Relaxed structures: WSi2N4 on PbBi2Te4

In the stack, the two sheets are strained by up to about 3% to share a cell.

The stack (Bi6N28Pb3Si14Te12W7), relaxed in r2SCAN+rVV10:
70
Lattice="7.6655 0 0 3.8328 6.6386 0 0 0 35.8164" pbc="T T F"
Te 5.11 0 6.999
Te 1.278 2.213 6.999
Te 5.11 4.426 6.999
Bi 2.556 0 8.678
Bi 6.388 2.213 8.678
Bi 2.555 4.425 8.678
Te 0 0 10.711
Te 3.833 2.213 10.711
Te 7.666 4.426 10.711
Pb 5.11 0 12.666
Pb 1.278 2.213 12.666
Pb 5.11 4.426 12.666
Te 2.555 0 14.62
Te 6.388 2.213 14.62
Te 2.555 4.426 14.621
Bi 0 0 16.653
Bi 3.833 2.213 16.652
Bi 7.666 4.426 16.652
Te 5.109 0 18.332
Te 1.279 2.214 18.331
Te 5.11 4.424 18.332
N 3.594 0.803 21.848
N 5.786 2.698 21.847
N 3.048 3.647 21.847
N 7.975 4.596 21.847
N 8.522 1.749 21.856
N 5.238 5.545 21.852
N 10.167 6.492 21.851
Si 1.952 0.486 22.342
Si 6.88 1.434 22.342
Si 4.143 2.383 22.339
Si 9.07 3.331 22.34
Si 6.333 4.279 22.339
Si 3.596 5.228 22.34
Si 8.523 6.177 22.338
N 1.953 0.486 24.076
N 6.88 1.435 24.076
N 4.143 2.383 24.074
N 9.071 3.331 24.075
N 6.333 4.279 24.074
N 3.595 5.227 24.075
N 8.523 6.176 24.074
W 0.31 0.17 25.331
W 5.238 1.118 25.332
W 2.5 2.067 25.332
W 7.428 3.015 25.331
W 4.69 3.963 25.331
W 9.618 4.912 25.331
W 6.88 5.86 25.331
N 1.952 0.486 26.588
N 6.881 1.434 26.588
N 4.142 2.383 26.588
N 9.071 3.331 26.588
N 6.333 4.28 26.588
N 3.595 5.228 26.588
N 8.523 6.176 26.588
Si 1.953 0.486 28.323
Si 6.881 1.435 28.324
Si 4.143 2.383 28.324
Si 9.071 3.331 28.323
Si 6.333 4.28 28.323
Si 3.595 5.228 28.323
Si 8.523 6.176 28.323
N 3.596 0.802 28.816
N 8.523 1.75 28.815
N 5.786 2.699 28.816
N 3.048 3.647 28.816
N 7.975 4.596 28.815
N 5.238 5.544 28.816
N 10.166 6.493 28.815
